Relaxed structures from a DFT study of these cases:
- rutile TiO2 with 1 Al for Ti and 1 P for Ti in 16 formula units; lowest arrangement found, stress-free
- anatase TiO2 with 1 Al for Ti and 1 P for Ti in 16 formula units; lowest arrangement found, stress-free
- α-PbO2-type TiO2 with 1 Al for Ti and 1 P for Ti in 16 formula units; lowest arrangement found, stress-free
- brookite TiO2 with 1 Al for Ti and 1 P for Ti in 16 formula units; lowest arrangement found, stress-free

They can include metastable forms, forms that only their symmetry keeps from distorting, and reference structures, such as a clean host or a free molecule. Many lattices were held, and may come from another functional. Learned potentials proposed many of the starting structures, and made any amorphous part.

A crystal, started in the brookite structure (1 Al, 32 O, 1 P and 14 Ti atoms), loosely relaxed in PBEsol with the lattice free:
48
Lattice="-0.0308 5.456 5.1039 0.0445 5.4501 -5.0976 -9.1869 -0.0116 0.0674" pbc="T T T"
Ti -1.213 4.906 -4.388
O 0.01 6.274 -4.157
O -4.523 6.258 -3.471
Ti -5.802 4.967 -3.283
O -2.152 4.886 -2.767
O -2.534 7.599 -2.768
O -7.1 6.031 -2.34
Ti -1.259 3.285 -1.918
O -6.473 3.407 -1.936
Al -3.371 6.097 -1.913
Ti -1.135 8.773 -1.847
O -9.15 1.937 -1.559
O -4.5 4.613 -1.622
O -9.145 7.388 -1.548
O -4.508 2.008 -1.135
P -5.224 3.379 -1.009
O -0.174 4.658 -0.957
O -4.554 7.338 -0.979
Ti -8.064 5.969 -0.724
Ti -5.812 8.646 -0.68
O -2.52 6.082 -0.26
O -2.595 0.646 -0.212
O -2.217 3.344 -0.216
O -2.193 8.81 -0.21
O -7.158 7.643 0.249
O -6.749 10.29 0.225
O -7.181 2.007 0.295
O -6.893 5.041 0.315
O -4.966 3.506 0.555
Ti -1.333 4.926 0.593
Ti -3.44 7.651 0.646
Ti -3.396 2.09 0.681
O -0.037 6.316 0.924
O -4.763 8.944 0.967
O -0.182 3.567 1.575
O -4.556 6.193 1.561
O -0.129 9.027 1.613
Ti -8.086 2.218 1.835
Ti -8.18 7.498 1.836
Ti -5.965 4.933 1.852
O -2.218 4.844 2.297
O -2.51 7.571 2.3
O -6.771 3.349 2.732
O -7.141 6.105 2.785
Ti -3.511 5.889 3.122
O -4.755 4.617 3.495
O -0.204 4.675 4.139
Ti -8.084 6.09 4.507

A crystal, started in the brookite structure (1 Al, 32 O, 1 P and 14 Ti atoms), loosely relaxed in PBEsol with the lattice free:
48
Lattice="-0.0434 5.4872 5.0712 0.0195 5.4953 -5.0798 -9.1428 0.0201 0.0562" pbc="T T T"
O -6.394 4.904 -4.43
Ti -1.063 4.951 -4.418
O -8.964 6.261 -4.067
O -4.566 6.434 -3.544
P -5.71 5.456 -3.153
O -2.093 4.783 -2.75
O -2.415 7.523 -2.759
O -6.851 6.162 -2.349
O -6.781 3.243 -2.193
O -4.864 4.728 -2.013
Ti -1.114 3.216 -1.936
Ti -3.242 6.042 -1.941
Ti -1.123 8.725 -1.793
O -8.941 7.395 -1.598
O -9.007 1.849 -1.525
O -4.399 2.006 -0.968
O -0.019 4.63 -0.989
O -4.464 7.319 -0.987
Ti -5.794 3.302 -0.681
Ti -7.933 5.961 -0.593
Ti -5.554 8.732 -0.577
O -2.433 5.969 -0.281
O -2.421 0.547 -0.164
O -2.044 3.332 -0.225
O -2.009 8.718 -0.225
O -6.952 2.098 0.231
O -6.61 4.875 0.223
O -6.977 7.639 0.22
Ti -3.387 2.336 0.605
Ti -1.139 4.871 0.699
Ti -3.391 7.498 0.723
O -4.589 3.64 0.934
O -9.003 6.252 0.949
O -4.448 8.921 0.872
O -0.05 3.535 1.535
O -4.449 6.23 1.613
O -0.079 8.967 1.588
Ti -7.897 2.322 1.914
Al -5.728 4.88 1.918
Ti -7.864 7.668 1.859
O -2.075 4.79 2.35
O -2.378 7.5 2.355
O -6.635 3.387 2.732
O -6.99 6.032 2.787
Ti -3.394 5.961 3.26
O -4.683 4.673 3.523
O -9.157 4.625 4.198
Ti -7.972 6.098 4.366

A crystal, started in the brookite structure (1 Al, 32 O, 1 P and 14 Ti atoms), relaxed in PBEsol with the lattice free:
48
Lattice="0.0035 5.3923 5.1083 -0.0069 5.3632 -5.0773 -9.0695 0.0029 -0.0093" pbc="T T T"
Al -1.24 4.781 -4.386
O -9.019 6.147 -4.127
O -4.443 6.194 -3.395
Ti -5.614 4.724 -3.243
O -2.082 4.828 -2.722
O -2.448 7.492 -2.7
O -6.961 5.93 -2.36
O -6.621 3.261 -2.349
Ti -1.189 3.261 -1.872
Ti -3.325 5.884 -1.831
Ti -1.186 8.585 -1.772
O -9.051 1.864 -1.637
O -8.998 7.248 -1.565
O -4.611 4.579 -1.547
O -4.442 1.896 -0.929
O -0.101 4.559 -0.929
O -4.3 7.349 -0.757
Ti -5.719 3.206 -0.657
Ti -7.866 5.893 -0.717
Ti -5.734 8.635 -0.742
O -2.422 0.607 -0.192
O -2.146 3.357 -0.217
O -2.495 6.149 -0.02
O -2.234 8.6 -0.044
O -7.01 2.063 0.168
O -6.636 4.773 0.203
O -6.957 7.472 0.184
O -6.566 10.134 0.206
Ti -3.354 2.161 0.713
Ti -1.159 4.849 0.744
P -3.372 7.531 0.663
O -4.621 3.507 0.961
O -8.972 6.178 0.952
O -4.472 8.794 1.015
O -4.416 6.33 1.497
O -0.112 8.9 1.614
O -0.117 3.494 1.655
Ti -7.969 2.06 1.814
Ti -5.653 4.955 1.834
Ti -7.936 7.57 1.829
O -2.548 7.529 2.158
O -2.087 4.813 2.394
O -6.591 3.278 2.73
O -6.993 5.971 2.749
Ti -3.305 5.985 3.269
O -4.602 4.663 3.44
O -0.177 4.562 4.242
Ti -7.957 5.905 4.402

A crystal, started in the brookite structure (1 Al, 32 O, 1 P and 14 Ti atoms), loosely relaxed in r2SCAN+rVV10 with the lattice free:
48
Lattice="0.0039 5.3928 5.1086 -0.0043 5.3617 -5.0756 -9.0633 0.0003 -0.0074" pbc="T T T"
Al -1.233 4.787 -4.382
O -9.014 6.147 -4.127
O -4.438 6.195 -3.393
Ti -5.615 4.739 -3.236
O -2.079 4.827 -2.727
O -2.441 7.486 -2.696
O -6.949 5.933 -2.357
O -6.618 3.265 -2.348
Ti -1.19 3.262 -1.88
Ti -3.318 5.882 -1.823
Ti -1.188 8.582 -1.759
O -9.049 1.854 -1.642
O -8.995 7.238 -1.566
O -4.601 4.573 -1.548
O -4.439 1.887 -0.927
O -0.096 4.553 -0.926
O -4.292 7.341 -0.752
Ti -5.714 3.198 -0.656
Ti -7.862 5.886 -0.713
Ti -5.722 8.627 -0.734
O -2.413 0.606 -0.191
O -2.146 3.361 -0.22
O -2.488 6.152 -0.017
O -2.235 8.6 -0.038
O -7.001 2.056 0.17
O -6.635 4.763 0.206
O -6.944 7.46 0.188
O -6.563 10.124 0.211
Ti -3.342 2.161 0.713
Ti -1.16 4.854 0.745
P -3.372 7.537 0.669
O -8.967 6.181 0.949
O -4.613 3.507 0.958
O -4.463 8.789 1.014
O -4.411 6.329 1.5
O -0.109 8.906 1.614
O -0.113 3.501 1.659
Ti -7.964 2.071 1.814
Ti -5.651 4.951 1.835
Ti -7.925 7.571 1.832
O -2.544 7.527 2.155
O -2.087 4.806 2.396
O -6.59 3.28 2.733
O -6.983 5.975 2.751
Ti -3.303 5.98 3.269
O -4.594 4.654 3.441
O -0.178 4.555 4.251
Ti -7.957 5.899 4.407

A crystal, started in the brookite structure (1 Al, 32 O, 1 P and 14 Ti atoms), loosely relaxed in LDA with the lattice free:
48
Lattice="0.0025 5.3482 5.0684 -0.0072 5.3181 -5.0363 -8.9976 0.0039 -0.0087" pbc="T T T"
Al -1.227 4.741 -4.349
O -8.948 6.095 -4.09
O -4.409 6.145 -3.368
Ti -5.578 4.692 -3.212
O -2.068 4.786 -2.701
O -2.427 7.427 -2.675
O -6.57 3.234 -2.33
O -6.902 5.881 -2.343
Ti -1.188 3.225 -1.861
Ti -3.295 5.836 -1.812
Ti -1.182 8.521 -1.753
O -8.979 1.846 -1.621
O -4.574 4.538 -1.531
O -8.925 7.19 -1.549
O -4.406 1.878 -0.922
O -0.101 4.52 -0.926
O -4.267 7.286 -0.754
Ti -5.674 3.185 -0.652
Ti -7.811 5.848 -0.709
Ti -5.685 8.565 -0.733
O -2.398 0.602 -0.187
O -2.134 3.332 -0.215
O -2.474 6.098 -0.016
O -2.217 8.531 -0.043
O -6.954 2.048 0.166
O -6.584 4.735 0.201
O -6.9 7.411 0.182
O -6.516 10.054 0.203
Ti -3.328 2.137 0.71
Ti -1.153 4.801 0.732
P -3.35 7.468 0.662
O -8.901 6.127 0.945
O -4.583 3.48 0.958
O -4.441 8.723 1.007
O -4.377 6.28 1.487
O -0.116 3.467 1.639
O -0.114 8.825 1.599
Ti -7.902 2.05 1.804
Ti -5.612 4.908 1.819
Ti -7.872 7.504 1.815
O -2.525 7.472 2.146
O -2.072 4.772 2.377
O -6.541 3.254 2.7
O -6.937 5.924 2.725
Ti -3.28 5.936 3.247
O -4.566 4.622 3.419
O -0.174 4.525 4.207
Ti -7.891 5.86 4.372
